Relaxed structures from a DFT study of these cases:
- C in place of one Ni atom 0.1 Å below the Ni/Si-terminated NiSi(010) surface; axes b < a < c
- C in place of one Ni atom 1.6 Å below the Ni/Si-terminated NiSi(010) surface; axes b < a < c
- C in place of one Ni atom 3.3 Å below the Ni/Si-terminated NiSi(010) surface; axes b < a < c
- C in place of one Ni atom 5.0 Å below the Ni/Si-terminated NiSi(010) surface; axes b < a < c

They can include metastable forms, forms that only their symmetry keeps from distorting, and reference structures, such as a clean host or a free molecule. Many lattices were held, and may come from another functional. Learned potentials proposed many of the starting structures, and made any amorphous part.

A slab (1 C, 27 Ni and 28 Si atoms), relaxed in rev-vdW-DF2 with the first 16 atoms held:
56
Lattice="7.6088 0 0 -0.6272 7.5829 0 0 0 23.6" pbc="T T F"
Ni 6.301 1.15 5.5
Ni 0.941 2.583 5.5
Si 3.208 2.787 5.5
Si 6.317 3.427 5.5
Ni 2.183 4.942 5.5
Ni 4.431 6.374 5.5
Si 6.699 6.578 5.5
Si 2.199 7.218 5.5
Si 4.782 0.365 7.181
Si 0.283 1.005 7.181
Ni 2.55 1.209 7.181
Ni 4.799 2.641 7.181
Si 0.664 4.156 7.181
Si 3.774 4.796 7.181
Ni 6.041 5 7.181
Ni 0.681 6.433 7.181
Si 3.188 2.794 8.826
Si 6.326 3.415 8.832
Si 6.694 6.579 8.849
Si 2.21 7.201 8.831
Ni 6.288 1.132 8.864
Ni 0.926 2.571 8.86
Ni 2.177 4.931 8.876
Ni 4.426 6.367 8.879
Si 0.267 0.991 10.536
Ni 2.538 1.202 10.482
Ni 4.791 2.628 10.477
Si 0.664 4.159 10.533
Si 3.798 4.801 10.534
Ni 6.067 4.997 10.521
Ni 0.69 6.453 10.544
Si 4.776 0.349 10.58
Si 3.182 2.752 12.149
Si 6.34 3.362 12.128
Ni 6.297 1.114 12.205
Ni 0.937 2.553 12.179
Ni 2.184 4.956 12.162
Ni 4.406 6.348 12.22
Si 6.694 6.646 12.214
Si 2.25 7.261 12.218
Ni 4.779 2.607 13.692
Ni 6.084 4.989 13.679
Si 0.634 4.179 13.787
Si 3.839 4.71 13.772
Ni 2.512 1.23 13.883
Ni 0.683 6.468 13.889
Si 0.245 1.009 13.976
Si 5.635 0.786 14.963
Si 2.632 7.111 15.041
Ni 0.981 2.654 15.341
Ni 2.219 4.903 15.307
Ni 4.605 6.202 15.322
Si 3.281 2.817 15.5
Si 6.497 3.549 15.62
Si 6.862 6.047 15.658
C 5.075 2.38 15.771

A slab (1 C, 27 Ni and 28 Si atoms), relaxed in rev-vdW-DF2 with the first 16 atoms held:
56
Lattice="7.6088 0 0 -0.6272 7.5829 0 0 0 23.6" pbc="T T F"
Ni 6.301 1.15 5.5
Ni 0.941 2.583 5.5
Si 3.208 2.787 5.5
Si 6.317 3.427 5.5
Ni 2.183 4.942 5.5
Ni 4.431 6.374 5.5
Si 6.699 6.578 5.5
Si 2.199 7.218 5.5
Si 4.782 0.365 7.181
Si 0.283 1.005 7.181
Ni 2.55 1.209 7.181
Ni 4.799 2.641 7.181
Si 0.664 4.156 7.181
Si 3.774 4.796 7.181
Ni 6.041 5 7.181
Ni 0.681 6.433 7.181
Si 3.203 2.786 8.848
Si 6.32 3.413 8.839
Si 6.696 6.58 8.843
Si 2.2 7.199 8.835
Ni 6.29 1.138 8.874
Ni 0.933 2.571 8.858
Ni 2.175 4.931 8.869
Ni 4.424 6.365 8.869
Si 4.757 0.359 10.534
Si 0.294 0.966 10.51
Ni 2.548 1.193 10.511
Ni 4.803 2.649 10.544
Si 0.645 4.157 10.516
Si 3.777 4.8 10.529
Ni 6.054 5.007 10.509
Ni 0.684 6.436 10.554
Ni 6.326 1.124 12.142
Si 3.138 2.8 12.134
Ni 0.918 2.57 12.179
Si 6.366 3.442 12.201
Ni 2.143 4.942 12.191
Ni 4.442 6.361 12.181
Si 2.187 7.21 12.25
Si 6.706 6.516 12.272
Ni 4.791 2.613 13.639
Si 0.341 1.031 13.816
Si 3.828 4.701 13.771
Si 4.869 0.384 13.867
Ni 2.613 1.217 13.896
Si 0.659 4.138 13.946
Ni 6.109 4.882 13.976
Ni 0.62 6.454 14.01
Ni 2.268 4.839 15.349
Ni 4.403 6.272 15.298
Si 2.336 7.127 15.437
Ni 1.084 2.559 15.488
C 7.191 1.308 15.562
Si 6.054 2.809 15.575
Si 3.429 2.869 15.591
Si 6.465 7.03 15.598

A slab (1 C, 27 Ni and 28 Si atoms), relaxed in rev-vdW-DF2 with the first 16 atoms held:
56
Lattice="7.6088 0 0 -0.6272 7.5829 0 0 0 23.6" pbc="T T F"
Ni 6.301 1.15 5.5
Ni 0.941 2.583 5.5
Si 3.208 2.787 5.5
Si 6.317 3.427 5.5
Ni 2.183 4.942 5.5
Ni 4.431 6.374 5.5
Si 6.699 6.578 5.5
Si 2.199 7.218 5.5
Si 4.782 0.365 7.181
Si 0.283 1.005 7.181
Ni 2.55 1.209 7.181
Ni 4.799 2.641 7.181
Si 0.664 4.156 7.181
Si 3.774 4.796 7.181
Ni 6.041 5 7.181
Ni 0.681 6.433 7.181
Si 3.19 2.792 8.834
Si 6.317 3.414 8.838
Si 6.689 6.59 8.836
Si 2.213 7.206 8.835
Ni 6.291 1.143 8.866
Ni 0.928 2.567 8.858
Ni 2.173 4.933 8.865
Ni 4.423 6.364 8.885
Si 4.798 0.388 10.539
Si 0.274 0.992 10.545
Ni 2.554 1.194 10.514
Ni 4.779 2.654 10.51
Si 0.649 4.163 10.509
Ni 6.042 5.009 10.508
Ni 0.692 6.448 10.507
Si 3.756 4.785 10.551
Si 6.364 3.419 12.137
Ni 0.93 2.558 12.173
Si 3.159 2.711 12.206
Ni 2.139 4.943 12.181
Ni 4.431 6.38 12.157
Si 6.691 6.61 12.17
Ni 6.331 1.146 12.254
Si 2.161 7.259 12.279
Si 4.607 0.525 13.713
Ni 4.806 2.743 13.76
Si 3.768 4.78 13.769
Ni 6.03 5.003 13.768
Ni 0.633 6.384 13.827
Si 0.624 4.096 13.891
Si 0.822 1.144 14.053
Ni 6.315 1.209 15.081
Ni 4.304 6.463 15.18
Ni 2.184 4.925 15.341
Si 6.535 6.742 15.251
Si 2.15 7.254 15.368
Si 3.232 2.894 15.499
Si 6.235 3.466 15.517
C 2.199 1.383 15.574
Ni 0.755 2.738 15.679

A slab (1 C, 27 Ni and 28 Si atoms), relaxed in rev-vdW-DF2 with the first 16 atoms held:
56
Lattice="7.6088 0 0 -0.6272 7.5829 0 0 0 23.6" pbc="T T F"
Ni 6.301 1.15 5.5
Ni 0.941 2.583 5.5
Si 3.208 2.787 5.5
Si 6.317 3.427 5.5
Ni 2.183 4.942 5.5
Ni 4.431 6.374 5.5
Si 6.699 6.578 5.5
Si 2.199 7.218 5.5
Si 4.782 0.365 7.181
Si 0.283 1.005 7.181
Ni 2.55 1.209 7.181
Ni 4.799 2.641 7.181
Si 0.664 4.156 7.181
Si 3.774 4.796 7.181
Ni 6.041 5 7.181
Ni 0.681 6.433 7.181
Si 6.68 6.597 8.838
Si 2.239 7.168 8.787
Ni 6.27 1.157 8.855
Ni 0.916 2.593 8.877
Si 3.215 2.796 8.861
Si 6.267 3.419 8.878
Ni 2.182 4.919 8.875
Ni 4.443 6.332 8.877
Ni 2.549 1.176 10.376
Si 4.737 0.389 10.482
Si 0.277 1.02 10.506
Si 0.66 4.212 10.483
Ni 0.666 6.482 10.475
Si 3.774 4.79 10.558
Ni 6.061 4.978 10.58
Ni 4.718 2.674 10.665
Ni 4.412 6.419 12.14
Ni 6.287 1.122 12.166
Si 2.679 2.54 12.219
Si 6.512 3.342 12.197
C 1.045 3.521 12.208
Ni 2.195 5.159 12.155
Si 6.722 6.637 12.193
Si 2.131 7.378 12.204
Ni 4.672 2.653 13.619
Ni 6.032 4.998 13.728
Si 3.764 4.809 13.784
Si 4.762 0.351 13.877
Si 0.264 1.046 13.894
Si 0.634 4.261 13.914
Ni 0.663 6.51 13.924
Ni 2.559 1.135 14.07
Ni 6.213 1.143 15.399
Ni 0.848 2.627 15.394
Si 3.178 2.874 15.423
Si 6.264 3.423 15.392
Ni 2.192 4.895 15.407
Ni 4.45 6.267 15.392
Si 6.635 6.657 15.501
Si 2.359 7.107 15.594

A slab (1 C, 27 Ni and 28 Si atoms), relaxed in rev-vdW-DF2 with the first 16 atoms held:
56
Lattice="7.6088 0 0 -0.6272 7.5829 0 0 0 23.6" pbc="T T F"
Ni 6.301 1.15 5.5
Ni 0.941 2.583 5.5
Si 3.208 2.787 5.5
Si 6.317 3.427 5.5
Ni 2.183 4.942 5.5
Ni 4.431 6.374 5.5
Si 6.699 6.578 5.5
Si 2.199 7.218 5.5
Si 4.782 0.365 7.181
Si 0.283 1.005 7.181
Ni 2.55 1.209 7.181
Ni 4.799 2.641 7.181
Si 0.664 4.156 7.181
Si 3.774 4.796 7.181
Ni 6.041 5 7.181
Ni 0.681 6.433 7.181
Ni 0.928 2.583 8.759
Si 3.204 2.759 8.836
Si 6.338 3.385 8.805
Si 2.194 7.152 8.789
Ni 2.184 4.886 8.869
Ni 4.413 6.385 8.896
Si 6.69 6.56 8.852
Ni 6.36 1.102 8.99
C 2.452 0.271 10.518
Si 4.593 0.42 10.509
Si 0.77 1.163 10.542
Ni 4.807 2.653 10.517
Si 0.678 3.99 10.542
Si 3.785 4.741 10.517
Ni 6.069 4.945 10.51
Ni 0.643 6.232 10.508
Ni 6.375 1.105 12.013
Ni 4.427 6.376 12.113
Si 3.214 2.749 12.212
Si 6.328 3.397 12.238
Ni 2.187 4.88 12.178
Si 6.7 6.549 12.164
Si 2.208 7.136 12.235
Ni 0.929 2.603 12.356
Si 4.846 0.365 13.811
Si 0.257 0.96 13.836
Ni 2.58 1.162 13.843
Ni 4.802 2.627 13.875
Si 0.635 4.233 13.922
Si 3.789 4.784 13.852
Ni 6.036 5.02 13.869
Ni 0.677 6.463 13.86
Ni 0.913 2.543 15.335
Ni 6.282 1.112 15.422
Ni 2.186 4.927 15.418
Ni 4.422 6.356 15.384
Si 3.159 2.839 15.472
Si 6.377 3.381 15.488
Si 6.681 6.643 15.533
Si 2.31 7.202 15.515
